Relaxed surfaces of YNi2Ga5 (Immm)

Miller indices refer to the conventional cell with roughly a = 3.9 Å, b = 6.9 Å, c = 9.4 Å. A slab's termination, or an adsorbate's site, needn't be the most stable one. Unless it was free, the lattice is the bulk crystal's, which may come from another functional.

A (103) slab (25 Ga, 10 Ni and 5 Y atoms), relaxed in PBEsol:
40
Lattice="6.9593 0 0 -3.4797 7.4451 0 0 0 26.3186" pbc="T T F"
Ni 3.48 1.658 8.042
Ga 3.48 5.983 8.013
Ga 2.127 3.622 8.09
Ga 4.832 3.622 8.09
Ga 1.347 0.82 8.309
Ga 5.613 0.82 8.309
Y 0 5.936 8.549
Ni 0 2.894 8.84
Ni 3.48 4.608 10.084
Ga -2.145 6.573 10.621
Ga 2.145 6.573 10.621
Ga 0 1.512 10.676
Y 3.48 1.52 10.748
Ga -1.348 3.911 10.764
Ga 1.348 3.911 10.764
Ni 0 5.951 11.404
Ni 0 0.087 12.502
Ga 1.351 2.117 13.045
Ga 5.608 2.117 13.045
Ga 0 4.507 13.159
Y 3.48 4.507 13.159
Ga -1.351 6.897 13.274
Ga 1.351 6.897 13.274
Ni 3.48 1.482 13.816
Ni 0 3.063 14.915
Y 0 0.049 15.571
Ga 3.48 0.057 15.643
Ga -1.348 5.103 15.554
Ga 1.348 5.103 15.554
Ga 2.145 2.441 15.697
Ga 4.814 2.441 15.697
Ni 3.48 4.406 16.234
Ni 0 6.121 17.478
Y 0 3.079 17.769
Ga 2.133 0.749 18.009
Ga 4.826 0.749 18.009
Ga -2.127 5.393 18.229
Ga 2.127 5.393 18.229
Ga 3.48 3.031 18.306
Ni 3.48 7.356 18.276

A (121) slab (25 Ga, 10 Ni and 5 Y atoms), relaxed in PBEsol:
40
Lattice="6.1544 0 0 -0.1903 8.216 0 0 0 26.5871" pbc="T T F"
Ga 4.09 5.606 7.79
Ga 1.638 6.612 7.823
Ni 3.433 7.992 7.871
Ga 1.829 1.335 8.023
Ga 1.977 3.961 8.311
Y 4.943 2.562 8.587
Ni 0.003 5.351 8.847
Ga 5.537 7.787 8.79
Ga 3.197 0.104 10.149
Ni 2.543 2.587 10.235
Ga 0.78 1.191 10.686
Ga 0.542 3.975 10.677
Ga 0.846 6.682 10.789
Y 3.828 5.291 10.975
Ni 4.992 8.106 11.395
Ga 4.462 2.237 11.523
Ga 2.031 2.866 12.621
Ni 1.295 5.274 12.651
Ga 5.451 6.693 13.195
Ga 5.712 3.931 13.294
Y 2.54 8.039 13.294
Ga 5.973 1.169 13.392
Ni 3.975 2.589 13.936
Ga 3.239 4.996 13.966
Ga 0.807 5.626 15.064
Ni 0.087 7.972 15.192
Y 1.442 2.572 15.612
Ga 4.423 1.181 15.798
Ga 4.727 3.888 15.91
Ga 4.489 6.672 15.901
Ni 2.727 5.276 16.352
Ga 2.073 7.759 16.438
Ni 5.267 2.512 17.74
Ga 5.887 0.075 17.798
Y 0.327 5.301 18
Ga 3.292 3.902 18.276
Ga 3.44 6.527 18.564
Ni 1.646 8.087 18.716
Ga 3.632 1.251 18.765
Ga 1.18 2.257 18.797

A (100) slab (30 Ga, 12 Ni and 6 Y atoms), relaxed in PBEsol:
48
Lattice="6.9593 0 0 0 9.3937 0 0 0 24.9277" pbc="T T F"
Ga 3.48 0 7.288
Ga 1.34 3.258 7.548
Ga 5.619 3.258 7.548
Ga 1.34 6.135 7.548
Ga 5.619 6.135 7.548
Ni 3.48 2.251 7.743
Ni 3.48 7.142 7.743
Y 0 0 7.928
Ga 0 4.697 9.497
Y 3.48 4.697 9.508
Ga 2.14 1.407 9.555
Ga 4.819 1.407 9.555
Ni 0 2.382 9.632
Ni 0 7.011 9.632
Ga 2.14 7.987 9.555
Ga 4.819 7.987 9.555
Ga 3.48 0 11.517
Ni 3.48 2.298 11.488
Ga 1.346 3.261 11.488
Ga 5.614 3.261 11.488
Ga 1.346 6.133 11.488
Ga 5.614 6.133 11.488
Ni 3.48 7.095 11.488
Y 0 0 11.557
Ga 2.134 1.436 13.44
Ga 4.825 1.436 13.44
Ni 0 2.399 13.44
Ga 0 4.697 13.411
Y 3.48 4.697 13.371
Ni 0 6.995 13.44
Ga 2.134 7.957 13.44
Ga 4.825 7.957 13.44
Ni 3.48 2.314 15.296
Ni 3.48 7.079 15.296
Y 0 0 15.42
Ga 3.48 0 15.431
Ga 1.339 3.29 15.373
Ga 5.62 3.29 15.373
Ga 1.339 6.104 15.373
Ga 5.62 6.104 15.373
Y 3.48 4.697 17
Ni 0 2.446 17.185
Ni 0 6.948 17.185
Ga 2.14 1.438 17.379
Ga 4.82 1.438 17.379
Ga 2.14 7.955 17.379
Ga 4.82 7.955 17.379
Ga 0 4.697 17.64

A (110) slab (40 Ga, 16 Ni and 8 Y atoms), relaxed in PBEsol:
64
Lattice="7.9538 0 0 0 9.3937 0 0 0 28.7783" pbc="T T F"
Y 7.829 0 8.088
Ga 5.104 1.317 8.411
Ga 1.097 3.278 8.434
Ga 1.097 6.116 8.434
Ga 5.104 8.077 8.411
Ga 2.833 0 8.638
Ga 6.892 4.697 9.028
Ni 2.97 2.19 9.3
Ni 6.97 2.397 9.342
Ni 6.97 6.996 9.342
Ni 2.97 7.203 9.3
Ga 4.844 3.29 10.222
Ga 4.844 6.104 10.222
Ga 0.935 1.444 10.438
Ga 0.935 7.95 10.438
Y 2.192 4.697 11.079
Y 6.248 0 11.251
Ga 3.327 1.388 11.565
Ga 7.262 3.298 11.622
Ga 7.262 6.096 11.622
Ga 3.327 8.005 11.565
Ga 5.12 4.697 12.595
Ni 1.135 2.288 12.745
Ni 5.148 2.402 12.677
Ni 5.148 6.992 12.677
Ni 1.135 7.106 12.745
Ga 1.236 0 12.771
Ga 3.055 3.224 13.694
Ga 3.055 6.17 13.694
Ga 7.013 1.448 13.785
Ga 7.013 7.946 13.785
Y 4.156 0 14.355
Y 0.317 4.697 14.424
Ga 5.413 3.249 14.993
Ga 5.413 6.145 14.993
Ga 1.417 1.473 15.084
Ga 1.417 7.921 15.084
Ni 3.337 2.409 16.033
Ga 3.236 4.697 16.007
Ni 3.337 6.985 16.033
Ni 7.278 2.295 16.102
Ni 7.278 7.098 16.102
Ga 7.306 0 16.184
Ga 5.165 1.399 17.156
Ga 1.145 3.308 17.213
Ga 1.145 6.085 17.213
Ga 5.165 7.995 17.156
Y 6.178 4.697 17.528
Y 2.281 0 17.7
Ga 3.537 3.253 18.34
Ga 3.537 6.141 18.34
Ga 7.582 1.407 18.557
Ga 7.582 7.987 18.557
Ni 5.456 2.299 19.437
Ni 5.456 7.094 19.437
Ni 1.503 2.507 19.479
Ni 1.503 6.887 19.479
Ga 5.535 0 19.75
Ga 1.639 4.697 20.14
Ga 3.376 1.419 20.345
Ga 3.376 7.975 20.345
Ga 7.322 3.38 20.368
Ga 7.322 6.014 20.368
Y 4.597 4.697 20.691
